Relaxed structures from a DFT study of these cases:
- a 2-atom Fe cluster on bare TiN(111), ending in Ti
- a single Fe adatom on bare TiN(111), ending in Ti
- a 3-atom Fe cluster on bare TiN(111), ending in Ti
- a 4-atom Fe cluster on bare TiN(111), ending in Ti
- a 5-atom Fe cluster on bare TiN(111), ending in Ti
- a 6-atom Fe cluster on bare TiN(111), ending in Ti

They can include metastable forms and reference structures, such as a clean host or a free molecule. Learned potentials proposed many of the starting structures, and made any amorphous part.

A slab (Fe5N36O12Ti48, net moment 8.3 μB), relaxed in PBEsol with the first 48 atoms held:
101
Lattice="10.3475 0 0 -5.1737 8.9612 0 0 0 26.7" pbc="T T F"
O 1.725 0 2
O 6.898 0 2
O -0.862 1.494 2
O 4.311 1.494 2
O 1.725 2.987 2
O 6.898 2.987 2
O -0.862 4.481 2
O 4.311 4.481 2
O -3.449 5.974 2
O 1.725 5.974 2
O -0.862 7.468 2
O 4.311 7.468 2
Ti 3.449 0 2.95
Ti 8.623 0 2.95
Ti 0.862 1.494 2.95
Ti 6.036 1.494 2.95
Ti -1.725 2.987 2.95
Ti 3.449 2.987 2.95
Ti 0.862 4.481 2.95
Ti 6.036 4.481 2.95
Ti -1.725 5.974 2.95
Ti 3.449 5.974 2.95
Ti -4.312 7.468 2.95
Ti 0.862 7.468 2.95
N 0 0 4.17
N 5.174 0 4.17
N 2.587 1.494 4.17
N 7.761 1.494 4.17
N 0 2.987 4.17
N 5.174 2.987 4.17
N -2.587 4.481 4.17
N 2.587 4.481 4.17
N 0 5.974 4.17
N 5.174 5.974 4.17
N -2.587 7.468 4.17
N 2.587 7.468 4.17
Ti 1.725 0 5.389
Ti 6.898 0 5.389
Ti -0.862 1.494 5.389
Ti 4.311 1.494 5.389
Ti 1.725 2.987 5.389
Ti 6.898 2.987 5.389
Ti -0.862 4.481 5.389
Ti 4.311 4.481 5.389
Ti -3.449 5.974 5.389
Ti 1.725 5.974 5.389
Ti -0.862 7.468 5.389
Ti 4.311 7.468 5.389
N 0.857 1.496 6.614
N 6.041 1.481 6.608
N 3.448 2.986 6.597
N 8.611 2.985 6.615
N 0.849 4.478 6.608
N 6.041 4.492 6.604
N -1.733 5.978 6.619
N 3.456 5.984 6.604
N -4.303 7.482 6.62
N 0.866 7.457 6.615
N -1.72 8.957 6.614
N 3.457 8.956 6.619
Ti 2.585 1.491 7.823
Ti 7.765 1.475 7.844
Ti -0.026 2.983 7.837
Ti 5.189 2.986 7.796
Ti 2.578 4.493 7.796
Ti 7.755 4.485 7.848
Ti -0.018 5.969 7.844
Ti 5.188 5.999 7.839
Ti 2.593 7.465 7.848
Ti 0.009 8.936 7.837
Ti 0.007 0.013 7.864
Ti -2.579 7.481 7.864
N 4.317 1.486 9.005
N 1.715 2.988 9.005
N 6.906 2.976 9.043
N 4.32 4.495 8.979
N 1.711 5.976 9.043
N 1.73 0.009 9.085
N 9.483 1.493 9.095
N -0.885 4.48 9.078
N -3.447 5.987 9.078
N -0.862 7.466 9.094
N 4.321 7.476 9.078
N 1.735 8.941 9.078
Ti 6.005 1.523 10.121
Ti 3.47 3.022 10.129
Ti 0.903 4.468 10.121
Ti 3.448 0.074 10.191
Ti 0.927 1.529 10.191
Ti 8.607 2.982 10.155
Ti 5.983 4.466 10.171
Ti 3.463 5.921 10.171
Ti -1.735 5.977 10.16
Ti 6.024 7.447 10.204
Ti 0.865 7.452 10.155
Ti 3.456 8.954 10.16
Fe 4.896 2.734 12.097
Fe 2.505 4.109 12.096
Fe 4.643 5.055 12.142
Fe 2.749 1.767 12.22
Fe 3.713 3.443 13.85

A slab (Fe5N36O12Ti48, net moment 8.4 μB), relaxed in PBEsol with the first 48 atoms held:
101
Lattice="10.3475 0 0 -5.1737 8.9612 0 0 0 26.7" pbc="T T F"
O 1.725 0 2
O 6.898 0 2
O -0.862 1.494 2
O 4.311 1.494 2
O 1.725 2.987 2
O 6.898 2.987 2
O -0.862 4.481 2
O 4.311 4.481 2
O -3.449 5.974 2
O 1.725 5.974 2
O -0.862 7.468 2
O 4.311 7.468 2
Ti 3.449 0 2.95
Ti 8.623 0 2.95
Ti 0.862 1.494 2.95
Ti 6.036 1.494 2.95
Ti -1.725 2.987 2.95
Ti 3.449 2.987 2.95
Ti 0.862 4.481 2.95
Ti 6.036 4.481 2.95
Ti -1.725 5.974 2.95
Ti 3.449 5.974 2.95
Ti -4.312 7.468 2.95
Ti 0.862 7.468 2.95
N 0 0 4.17
N 5.174 0 4.17
N 2.587 1.494 4.17
N 7.761 1.494 4.17
N 0 2.987 4.17
N 5.174 2.987 4.17
N -2.587 4.481 4.17
N 2.587 4.481 4.17
N 0 5.974 4.17
N 5.174 5.974 4.17
N -2.587 7.468 4.17
N 2.587 7.468 4.17
Ti 1.725 0 5.389
Ti 6.898 0 5.389
Ti -0.862 1.494 5.389
Ti 4.311 1.494 5.389
Ti 1.725 2.987 5.389
Ti 6.898 2.987 5.389
Ti -0.862 4.481 5.389
Ti 4.311 4.481 5.389
Ti -3.449 5.974 5.389
Ti 1.725 5.974 5.389
Ti -0.862 7.468 5.389
Ti 4.311 7.468 5.389
N 3.442 0.006 6.619
N 0.87 1.491 6.606
N 6.02 1.498 6.608
N -1.717 2.987 6.598
N 3.433 2.992 6.622
N 0.869 4.493 6.618
N 6.029 4.473 6.609
N -1.713 5.98 6.61
N 3.451 5.967 6.619
N -4.302 7.451 6.612
N 0.862 7.477 6.615
N 3.452 8.95 6.599
Ti 5.158 0.018 7.847
Ti 7.748 1.485 7.786
Ti 0.026 2.989 7.818
Ti -2.588 4.485 7.798
Ti -2.574 7.462 7.847
Ti 2.586 7.45 7.834
Ti -5.153 8.941 7.809
Ti 2.576 1.5 7.864
Ti 5.143 2.989 7.855
Ti 2.576 4.494 7.871
Ti 5.179 5.948 7.855
Ti 0.023 5.998 7.853
N -0.856 1.491 8.979
N 6.877 2.988 8.984
N -0.848 4.484 9.005
N 4.326 7.439 9.04
N 1.715 8.956 9.014
N 4.3 1.498 9.099
N 1.719 3.002 9.103
N 4.31 4.482 9.107
N 1.724 5.976 9.114
N 6.894 5.97 9.055
N -0.846 7.494 9.088
N -3.448 8.952 9.062
Ti 8.652 0.021 10.1
Ti 8.611 2.991 10.12
Ti -1.742 5.927 10.125
Ti 3.435 0 10.165
Ti 0.785 1.466 10.198
Ti 6.1 1.513 10.172
Ti 3.455 2.991 10.176
Ti 0.798 4.449 10.207
Ti 6.111 4.45 10.203
Ti 3.457 5.989 10.172
Ti -4.334 7.506 10.175
Ti 0.884 7.501 10.165
Fe 10.162 0.205 12.035
Fe -2.059 4.575 12.021
Fe 7.811 0.846 12.151
Fe -0.83 2.465 12.166
Fe 6.838 2.894 12.165

A slab (Fe5N36O12Ti48, net moment 9.7 μB), relaxed in r2SCAN+rVV10 with the first 48 atoms held:
101
Lattice="10.3475 0 0 -5.1737 8.9612 0 0 0 26.7" pbc="T T F"
O 1.725 0 2
O 6.898 0 2
O -0.862 1.494 2
O 4.311 1.494 2
O 1.725 2.987 2
O 6.898 2.987 2
O -0.862 4.481 2
O 4.311 4.481 2
O -3.449 5.974 2
O 1.725 5.974 2
O -0.862 7.468 2
O 4.311 7.468 2
Ti 3.449 0 2.95
Ti 8.623 0 2.95
Ti 0.862 1.494 2.95
Ti 6.036 1.494 2.95
Ti -1.725 2.987 2.95
Ti 3.449 2.987 2.95
Ti 0.862 4.481 2.95
Ti 6.036 4.481 2.95
Ti -1.725 5.974 2.95
Ti 3.449 5.974 2.95
Ti -4.312 7.468 2.95
Ti 0.862 7.468 2.95
N 0 0 4.17
N 5.174 0 4.17
N 2.587 1.494 4.17
N 7.761 1.494 4.17
N 0 2.987 4.17
N 5.174 2.987 4.17
N -2.587 4.481 4.17
N 2.587 4.481 4.17
N 0 5.974 4.17
N 5.174 5.974 4.17
N -2.587 7.468 4.17
N 2.587 7.468 4.17
Ti 1.725 0 5.389
Ti 6.898 0 5.389
Ti -0.862 1.494 5.389
Ti 4.311 1.494 5.389
Ti 1.725 2.987 5.389
Ti 6.898 2.987 5.389
Ti -0.862 4.481 5.389
Ti 4.311 4.481 5.389
Ti -3.449 5.974 5.389
Ti 1.725 5.974 5.389
Ti -0.862 7.468 5.389
Ti 4.311 7.468 5.389
N 3.443 0.002 6.621
N 0.852 1.49 6.63
N 6.037 1.497 6.614
N -1.723 2.993 6.62
N 3.439 2.989 6.621
N 0.86 4.478 6.632
N 6.038 4.489 6.62
N -1.718 5.983 6.628
N 3.451 5.969 6.634
N -4.308 7.468 6.632
N 0.87 7.464 6.626
N 3.45 8.953 6.628
Ti 7.769 1.49 7.84
Ti 5.168 3.005 7.835
Ti -2.581 4.499 7.846
Ti 0.001 8.956 7.833
Ti 2.564 1.495 7.858
Ti -0.005 2.982 7.871
Ti 2.577 4.478 7.874
Ti 0.011 5.979 7.873
Ti 5.176 5.981 7.872
Ti -2.579 7.476 7.872
Ti 2.596 7.454 7.87
Ti 5.168 8.95 7.877
N 4.294 1.496 9.019
N 6.897 2.993 9.033
N 1.711 0.002 9.094
N 9.491 1.475 9.092
N 1.708 2.987 9.09
N -0.861 4.492 9.08
N 4.313 4.495 9.074
N -3.441 5.982 9.086
N 1.729 5.963 9.106
N -0.845 7.463 9.076
N 4.318 7.462 9.107
N 1.731 8.959 9.054
Ti 3.473 0.018 10.214
Ti 8.591 0.034 10.224
Ti 0.882 1.5 10.238
Ti 6.017 1.497 10.194
Ti 3.47 2.966 10.207
Ti 8.583 2.992 10.211
Ti 6.051 4.446 10.226
Ti 0.848 4.476 10.23
Ti -1.735 5.952 10.231
Ti 3.456 5.97 10.225
Ti -4.299 7.462 10.229
Ti 0.846 7.514 10.212
Fe 3.373 1.517 12.161
Fe 7.38 1.557 12.245
Fe 7.71 4.129 12.164
Fe 5.279 0.176 12.283
Fe 5.366 2.869 12.319

A slab (Fe5N36O12Ti48, net moment 9.2 μB), relaxed in RPBE with the first 48 atoms held:
101
Lattice="10.3475 0 0 -5.1737 8.9612 0 0 0 26.7" pbc="T T F"
O 1.725 0 2
O 6.898 0 2
O -0.862 1.494 2
O 4.311 1.494 2
O 1.725 2.987 2
O 6.898 2.987 2
O -0.862 4.481 2
O 4.311 4.481 2
O -3.449 5.974 2
O 1.725 5.974 2
O -0.862 7.468 2
O 4.311 7.468 2
Ti 3.449 0 2.95
Ti 8.623 0 2.95
Ti 0.862 1.494 2.95
Ti 6.036 1.494 2.95
Ti -1.725 2.987 2.95
Ti 3.449 2.987 2.95
Ti 0.862 4.481 2.95
Ti 6.036 4.481 2.95
Ti -1.725 5.974 2.95
Ti 3.449 5.974 2.95
Ti -4.312 7.468 2.95
Ti 0.862 7.468 2.95
N 0 0 4.17
N 5.174 0 4.17
N 2.587 1.494 4.17
N 7.761 1.494 4.17
N 0 2.987 4.17
N 5.174 2.987 4.17
N -2.587 4.481 4.17
N 2.587 4.481 4.17
N 0 5.974 4.17
N 5.174 5.974 4.17
N -2.587 7.468 4.17
N 2.587 7.468 4.17
Ti 1.725 0 5.389
Ti 6.898 0 5.389
Ti -0.862 1.494 5.389
Ti 4.311 1.494 5.389
Ti 1.725 2.987 5.389
Ti 6.898 2.987 5.389
Ti -0.862 4.481 5.389
Ti 4.311 4.481 5.389
Ti -3.449 5.974 5.389
Ti 1.725 5.974 5.389
Ti -0.862 7.468 5.389
Ti 4.311 7.468 5.389
N 6.035 1.496 6.649
N 3.444 0.002 6.654
N 0.851 1.491 6.663
N -1.723 2.992 6.655
N 3.44 2.989 6.654
N 0.859 4.477 6.665
N 6.039 4.49 6.654
N -1.716 5.984 6.662
N 3.451 5.97 6.666
N -4.308 7.47 6.665
N 0.87 7.463 6.66
N 3.449 8.953 6.661
Ti 2.565 1.495 7.912
Ti 7.77 1.489 7.894
Ti -0.012 2.983 7.927
Ti 5.164 3.009 7.882
Ti -2.576 4.499 7.907
Ti 2.577 4.476 7.927
Ti 0.014 5.975 7.927
Ti 5.18 5.984 7.925
Ti -2.58 7.478 7.924
Ti 2.596 7.452 7.928
Ti 0.001 8.95 7.887
Ti 5.164 8.95 7.929
N 4.298 1.496 9.098
N 6.899 2.994 9.106
N 1.729 8.959 9.14
N 1.71 0.001 9.168
N 9.489 1.476 9.172
N 1.708 2.987 9.169
N -0.856 4.494 9.167
N 4.307 4.494 9.151
N -3.441 5.988 9.166
N 1.73 5.964 9.19
N -0.849 7.458 9.161
N 4.316 7.462 9.191
Ti 3.471 0.034 10.314
Ti 8.596 0.038 10.323
Ti 0.889 1.492 10.328
Ti 6.019 1.495 10.29
Ti 3.47 2.957 10.317
Ti 8.579 2.994 10.312
Ti 6.061 4.448 10.316
Ti 0.857 4.475 10.315
Ti -1.735 5.953 10.326
Ti 3.457 5.966 10.306
Ti -4.302 7.468 10.314
Ti 0.842 7.515 10.315
Fe 3.304 1.488 12.257
Fe 7.524 3.999 12.258
Fe 5.271 0.199 12.402
Fe 7.374 1.563 12.404
Fe 5.299 2.866 12.44

A slab (Fe5N36O12Ti48, net moment 8.7 μB), relaxed in r2SCAN+rVV10 with the first 48 atoms held:
101
Lattice="10.3475 0 0 -5.1737 8.9612 0 0 0 26.7" pbc="T T F"
O 1.725 0 2
O 6.898 0 2
O -0.862 1.494 2
O 4.311 1.494 2
O 1.725 2.987 2
O 6.898 2.987 2
O -0.862 4.481 2
O 4.311 4.481 2
O -3.449 5.974 2
O 1.725 5.974 2
O -0.862 7.468 2
O 4.311 7.468 2
Ti 3.449 0 2.95
Ti 8.623 0 2.95
Ti 0.862 1.494 2.95
Ti 6.036 1.494 2.95
Ti -1.725 2.987 2.95
Ti 3.449 2.987 2.95
Ti 0.862 4.481 2.95
Ti 6.036 4.481 2.95
Ti -1.725 5.974 2.95
Ti 3.449 5.974 2.95
Ti -4.312 7.468 2.95
Ti 0.862 7.468 2.95
N 0 0 4.17
N 5.174 0 4.17
N 2.587 1.494 4.17
N 7.761 1.494 4.17
N 0 2.987 4.17
N 5.174 2.987 4.17
N -2.587 4.481 4.17
N 2.587 4.481 4.17
N 0 5.974 4.17
N 5.174 5.974 4.17
N -2.587 7.468 4.17
N 2.587 7.468 4.17
Ti 1.725 0 5.389
Ti 6.898 0 5.389
Ti -0.862 1.494 5.389
Ti 4.311 1.494 5.389
Ti 1.725 2.987 5.389
Ti 6.898 2.987 5.389
Ti -0.862 4.481 5.389
Ti 4.311 4.481 5.389
Ti -3.449 5.974 5.389
Ti 1.725 5.974 5.389
Ti -0.862 7.468 5.389
Ti 4.311 7.468 5.389
N 0.858 1.495 6.628
N 6.039 1.485 6.623
N 3.448 2.986 6.614
N 8.614 2.987 6.63
N 0.853 4.479 6.623
N 6.039 4.488 6.621
N -1.731 5.977 6.632
N 3.454 5.981 6.621
N -4.305 7.479 6.634
N 0.866 7.46 6.63
N -1.721 8.958 6.629
N 3.454 8.957 6.632
Ti 2.585 1.49 7.85
Ti 5.183 2.987 7.831
Ti 2.582 4.489 7.831
Ti 0.007 0.007 7.885
Ti 7.764 1.482 7.867
Ti -0.019 2.983 7.859
Ti 7.758 4.482 7.875
Ti -0.013 5.971 7.867
Ti 5.185 5.995 7.862
Ti -2.584 7.477 7.885
Ti 2.59 7.466 7.875
Ti 0.006 8.943 7.859
N 4.316 1.487 9.046
N 1.717 2.988 9.047
N 4.319 4.493 9.028
N 1.729 0.008 9.108
N 9.482 1.494 9.102
N 6.906 2.973 9.064
N -0.885 4.478 9.091
N -3.448 5.988 9.097
N 1.708 5.973 9.064
N -0.86 7.466 9.102
N 4.322 7.476 9.097
N 1.734 8.941 9.091
Ti 8.629 0.001 10.224
Ti 3.453 0.053 10.239
Ti 0.906 1.523 10.239
Ti 6.022 1.504 10.169
Ti 3.46 3.007 10.197
Ti 8.608 2.979 10.224
Ti 0.878 4.474 10.169
Ti 6.007 4.466 10.213
Ti 3.451 5.942 10.213
Ti -1.727 5.98 10.224
Ti 0.862 7.451 10.224
Ti 6.031 7.459 10.255
Fe 4.99 2.786 12.261
Fe 2.504 4.218 12.261
Fe 4.694 5.144 12.273
Fe 2.778 1.822 12.355
Fe 3.725 3.464 14.074

A slab (Fe5N36O12Ti48, net moment 8.9 μB), relaxed in RPBE with the first 48 atoms held:
101
Lattice="10.3475 0 0 -5.1737 8.9612 0 0 0 26.7" pbc="T T F"
O 1.725 0 2
O 6.898 0 2
O -0.862 1.494 2
O 4.311 1.494 2
O 1.725 2.987 2
O 6.898 2.987 2
O -0.862 4.481 2
O 4.311 4.481 2
O -3.449 5.974 2
O 1.725 5.974 2
O -0.862 7.468 2
O 4.311 7.468 2
Ti 3.449 0 2.95
Ti 8.623 0 2.95
Ti 0.862 1.494 2.95
Ti 6.036 1.494 2.95
Ti -1.725 2.987 2.95
Ti 3.449 2.987 2.95
Ti 0.862 4.481 2.95
Ti 6.036 4.481 2.95
Ti -1.725 5.974 2.95
Ti 3.449 5.974 2.95
Ti -4.312 7.468 2.95
Ti 0.862 7.468 2.95
N 0 0 4.17
N 5.174 0 4.17
N 2.587 1.494 4.17
N 7.761 1.494 4.17
N 0 2.987 4.17
N 5.174 2.987 4.17
N -2.587 4.481 4.17
N 2.587 4.481 4.17
N 0 5.974 4.17
N 5.174 5.974 4.17
N -2.587 7.468 4.17
N 2.587 7.468 4.17
Ti 1.725 0 5.389
Ti 6.898 0 5.389
Ti -0.862 1.494 5.389
Ti 4.311 1.494 5.389
Ti 1.725 2.987 5.389
Ti 6.898 2.987 5.389
Ti -0.862 4.481 5.389
Ti 4.311 4.481 5.389
Ti -3.449 5.974 5.389
Ti 1.725 5.974 5.389
Ti -0.862 7.468 5.389
Ti 4.311 7.468 5.389
N 0.859 1.496 6.663
N 6.039 1.484 6.657
N 3.448 2.986 6.65
N 8.615 2.986 6.662
N 0.853 4.479 6.657
N 6.039 4.488 6.654
N -1.731 5.978 6.665
N 3.454 5.98 6.654
N -4.305 7.478 6.667
N 0.865 7.46 6.662
N -1.721 8.959 6.663
N 3.456 8.957 6.665
Ti 0.006 0.009 7.939
Ti 2.586 1.492 7.91
Ti 7.766 1.48 7.921
Ti -0.022 2.983 7.914
Ti 5.184 2.986 7.885
Ti 2.581 4.489 7.885
Ti 7.757 4.482 7.926
Ti -0.014 5.972 7.921
Ti 5.186 5.996 7.919
Ti -2.582 7.478 7.939
Ti 2.59 7.466 7.926
Ti 0.007 8.94 7.914
N 4.316 1.487 9.126
N 1.717 2.987 9.126
N 6.905 2.975 9.145
N 4.319 4.493 9.105
N 1.711 5.974 9.145
N 1.729 0.008 9.187
N 9.481 1.494 9.186
N -0.885 4.48 9.172
N -3.447 5.988 9.177
N -0.86 7.465 9.186
N 4.323 7.476 9.177
N 1.736 8.941 9.172
Ti 3.451 0.05 10.333
Ti 0.904 1.52 10.333
Ti 6.018 1.509 10.266
Ti 3.466 3.016 10.303
Ti 8.606 2.981 10.31
Ti 0.884 4.473 10.266
Ti 6.003 4.47 10.311
Ti 3.456 5.941 10.311
Ti -1.732 5.978 10.31
Ti 0.865 7.45 10.31
Ti 3.457 8.956 10.31
Ti 6.031 7.46 10.35
Fe 4.969 2.76 12.37
Fe 2.493 4.192 12.37
Fe 4.695 5.144 12.384
Fe 2.753 1.783 12.479
Fe 3.729 3.472 14.194

A slab (Fe6N36O12Ti48, net moment 11 μB), relaxed in PBEsol with the first 48 atoms held:
102
Lattice="10.3475 0 0 -5.1737 8.9612 0 0 0 26.7" pbc="T T F"
O 1.725 0 2
O 6.898 0 2
O -0.862 1.494 2
O 4.311 1.494 2
O 1.725 2.987 2
O 6.898 2.987 2
O -0.862 4.481 2
O 4.311 4.481 2
O -3.449 5.974 2
O 1.725 5.974 2
O -0.862 7.468 2
O 4.311 7.468 2
Ti 3.449 0 2.95
Ti 8.623 0 2.95
Ti 0.862 1.494 2.95
Ti 6.036 1.494 2.95
Ti -1.725 2.987 2.95
Ti 3.449 2.987 2.95
Ti 0.862 4.481 2.95
Ti 6.036 4.481 2.95
Ti -1.725 5.974 2.95
Ti 3.449 5.974 2.95
Ti -4.312 7.468 2.95
Ti 0.862 7.468 2.95
N 0 0 4.17
N 5.174 0 4.17
N 2.587 1.494 4.17
N 7.761 1.494 4.17
N 0 2.987 4.17
N 5.174 2.987 4.17
N -2.587 4.481 4.17
N 2.587 4.481 4.17
N 0 5.974 4.17
N 5.174 5.974 4.17
N -2.587 7.468 4.17
N 2.587 7.468 4.17
Ti 1.725 0 5.389
Ti 6.898 0 5.389
Ti -0.862 1.494 5.389
Ti 4.311 1.494 5.389
Ti 1.725 2.987 5.389
Ti 6.898 2.987 5.389
Ti -0.862 4.481 5.389
Ti 4.311 4.481 5.389
Ti -3.449 5.974 5.389
Ti 1.725 5.974 5.389
Ti -0.862 7.468 5.389
Ti 4.311 7.468 5.389
N 3.439 0.002 6.607
N 8.629 0.011 6.607
N 0.863 1.495 6.617
N 6.043 1.504 6.607
N -1.717 3.001 6.617
N 3.458 2.977 6.617
N 0.869 4.474 6.607
N 6.037 4.482 6.617
N -1.734 5.977 6.607
N 3.455 5.966 6.607
N 0.863 7.47 6.601
N 6.023 7.47 6.617
Ti 5.162 0.02 7.799
Ti 7.774 1.517 7.835
Ti 2.602 4.459 7.835
Ti -0.011 5.956 7.799
Ti -2.613 7.47 7.835
Ti 2.61 7.468 7.798
Ti -0.006 0.008 7.852
Ti 2.584 1.486 7.851
Ti 0.009 2.99 7.851
Ti 5.184 2.987 7.852
Ti -2.59 4.49 7.851
Ti 5.168 5.967 7.851
N 6.903 0.007 8.992
N 1.73 5.971 8.992
N -0.867 7.471 8.992
N 1.712 0.005 9.08
N -0.853 1.507 9.079
N 4.305 1.509 9.065
N 1.731 2.976 9.08
N 6.905 3.002 9.079
N -0.869 4.47 9.065
N 4.322 4.473 9.08
N 6.885 5.974 9.08
N 4.328 7.47 9.065
Ti 0.866 7.472 10.134
Ti 6.059 1.444 10.178
Ti 0.864 1.498 10.169
Ti 3.434 3.025 10.185
Ti 8.607 2.961 10.186
Ti 0.885 4.54 10.178
Ti 6.039 4.484 10.169
Ti -1.685 6.024 10.178
Ti 3.395 5.989 10.179
Ti -4.27 7.474 10.186
Ti -1.685 8.921 10.179
Ti 3.395 8.957 10.179
Fe 7.394 0.864 12.046
Fe 2.215 5.124 12.051
Fe -1.857 7.47 12.051
Fe 0.132 6.212 12.17
Fe 2.317 7.471 12.168
Fe 0.135 8.726 12.167

A slab (Fe6N36O12Ti48, net moment 11.7 μB), relaxed in PBEsol with the first 48 atoms held:
102
Lattice="10.3475 0 0 -5.1737 8.9612 0 0 0 26.7" pbc="T T F"
O 1.725 0 2
O 6.898 0 2
O -0.862 1.494 2
O 4.311 1.494 2
O 1.725 2.987 2
O 6.898 2.987 2
O -0.862 4.481 2
O 4.311 4.481 2
O -3.449 5.974 2
O 1.725 5.974 2
O -0.862 7.468 2
O 4.311 7.468 2
Ti 3.449 0 2.95
Ti 8.623 0 2.95
Ti 0.862 1.494 2.95
Ti 6.036 1.494 2.95
Ti -1.725 2.987 2.95
Ti 3.449 2.987 2.95
Ti 0.862 4.481 2.95
Ti 6.036 4.481 2.95
Ti -1.725 5.974 2.95
Ti 3.449 5.974 2.95
Ti -4.312 7.468 2.95
Ti 0.862 7.468 2.95
N 0 0 4.17
N 5.174 0 4.17
N 2.587 1.494 4.17
N 7.761 1.494 4.17
N 0 2.987 4.17
N 5.174 2.987 4.17
N -2.587 4.481 4.17
N 2.587 4.481 4.17
N 0 5.974 4.17
N 5.174 5.974 4.17
N -2.587 7.468 4.17
N 2.587 7.468 4.17
Ti 1.725 0 5.389
Ti 6.898 0 5.389
Ti -0.862 1.494 5.389
Ti 4.311 1.494 5.389
Ti 1.725 2.987 5.389
Ti 6.898 2.987 5.389
Ti -0.862 4.481 5.389
Ti 4.311 4.481 5.389
Ti -3.449 5.974 5.389
Ti 1.725 5.974 5.389
Ti -0.862 7.468 5.389
Ti 4.311 7.468 5.389
N 3.459 0.018 6.616
N 0.872 1.506 6.617
N 6.046 1.489 6.618
N 3.449 2.994 6.61
N 8.631 2.97 6.618
N 0.849 4.48 6.619
N 6.042 4.474 6.6
N -1.718 5.973 6.608
N 3.434 5.981 6.604
N -4.304 7.48 6.596
N 0.853 7.467 6.62
N 3.446 8.96 6.615
Ti 0.004 0.021 7.816
Ti 5.178 2.972 7.822
Ti -2.567 4.461 7.819
Ti 2.561 4.487 7.832
Ti 5.166 5.984 7.766
Ti -2.561 7.482 7.81
Ti 2.564 7.475 7.848
Ti 5.184 0.006 7.856
Ti 2.598 1.519 7.853
Ti 7.766 1.468 7.866
Ti 0 2.981 7.868
Ti -0.014 5.966 7.858
N 1.738 0.016 9.034
N 6.913 2.97 9.048
N 4.296 4.49 8.99
N -3.43 5.971 8.973
N 4.305 7.484 9.008
N -0.857 1.492 9.097
N 4.322 1.491 9.087
N 1.719 2.995 9.091
N -0.857 4.467 9.093
N 1.703 5.979 9.073
N -0.858 7.484 9.079
N 1.722 8.957 9.118
Ti 6.042 4.489 10.118
Ti 6.034 7.454 10.105
Ti 0.859 1.439 10.199
Ti 6.012 1.546 10.185
Ti -1.747 3.026 10.199
Ti 3.481 3.054 10.194
Ti 0.907 4.484 10.191
Ti 3.473 5.948 10.162
Ti -1.79 5.979 10.175
Ti 0.857 7.473 10.171
Ti -1.751 8.936 10.19
Ti 3.519 8.937 10.192
Fe 3.283 4.612 12.073
Fe 7.23 4.976 12.127
Fe -4.923 8.533 12.065
Fe 5.22 3.499 12.151
Fe 5.184 6.055 12.195
Fe -2.899 7.263 12.168

A slab (Fe6N36O12Ti48, net moment 12.3 μB), relaxed in PBEsol with the first 48 atoms held:
102
Lattice="10.3475 0 0 -5.1737 8.9612 0 0 0 26.7" pbc="T T F"
O 1.725 0 2
O 6.898 0 2
O -0.862 1.494 2
O 4.311 1.494 2
O 1.725 2.987 2
O 6.898 2.987 2
O -0.862 4.481 2
O 4.311 4.481 2
O -3.449 5.974 2
O 1.725 5.974 2
O -0.862 7.468 2
O 4.311 7.468 2
Ti 3.449 0 2.95
Ti 8.623 0 2.95
Ti 0.862 1.494 2.95
Ti 6.036 1.494 2.95
Ti -1.725 2.987 2.95
Ti 3.449 2.987 2.95
Ti 0.862 4.481 2.95
Ti 6.036 4.481 2.95
Ti -1.725 5.974 2.95
Ti 3.449 5.974 2.95
Ti -4.312 7.468 2.95
Ti 0.862 7.468 2.95
N 0 0 4.17
N 5.174 0 4.17
N 2.587 1.494 4.17
N 7.761 1.494 4.17
N 0 2.987 4.17
N 5.174 2.987 4.17
N -2.587 4.481 4.17
N 2.587 4.481 4.17
N 0 5.974 4.17
N 5.174 5.974 4.17
N -2.587 7.468 4.17
N 2.587 7.468 4.17
Ti 1.725 0 5.389
Ti 6.898 0 5.389
Ti -0.862 1.494 5.389
Ti 4.311 1.494 5.389
Ti 1.725 2.987 5.389
Ti 6.898 2.987 5.389
Ti -0.862 4.481 5.389
Ti 4.311 4.481 5.389
Ti -3.449 5.974 5.389
Ti 1.725 5.974 5.389
Ti -0.862 7.468 5.389
Ti 4.311 7.468 5.389
N 3.443 0.007 6.615
N 0.86 1.495 6.614
N 6.034 1.496 6.604
N -1.72 3 6.602
N 3.442 2.984 6.616
N 0.866 4.493 6.614
N 6.041 4.483 6.609
N -1.718 5.99 6.617
N 3.455 5.963 6.618
N 0.867 7.468 6.609
N 6.039 7.46 6.615
N 3.454 8.952 6.603
Ti 5.171 0.003 7.822
Ti 7.764 1.494 7.794
Ti 0.014 3.005 7.83
Ti 5.17 2.986 7.824
Ti -2.578 4.507 7.839
Ti 2.596 7.444 7.839
Ti -5.161 8.945 7.831
Ti 2.557 1.495 7.851
Ti 2.583 4.47 7.858
Ti 0.007 5.988 7.851
Ti 5.182 5.962 7.853
Ti -2.59 7.481 7.858
N 6.895 0.006 9.001
N -0.846 1.496 8.981
N 4.332 1.497 9.046
N 6.896 2.987 9
N 1.709 0 9.099
N 1.709 2.993 9.1
N -0.848 4.511 9.065
N 4.305 4.479 9.065
N -3.446 5.983 9.09
N 1.727 5.97 9.091
N 4.327 7.443 9.068
N -0.869 7.474 9.066
Ti 8.612 0.013 10.115
Ti 8.612 2.985 10.112
Ti 3.511 0.02 10.163
Ti 0.808 1.5 10.16
Ti 3.509 2.978 10.166
Ti 6.047 4.417 10.18
Ti 0.857 4.489 10.169
Ti -1.739 5.966 10.189
Ti 3.434 5.992 10.189
Ti 0.874 7.545 10.181
Ti 6.032 7.471 10.169
Ti 6.083 1.499 10.265
Fe 5.09 0.201 12.124
Fe 8.796 1.503 12.098
Fe 5.099 2.808 12.122
Fe 7.376 3.553 12.119
Fe 2.198 8.411 12.119
Fe 6.762 1.497 13.095
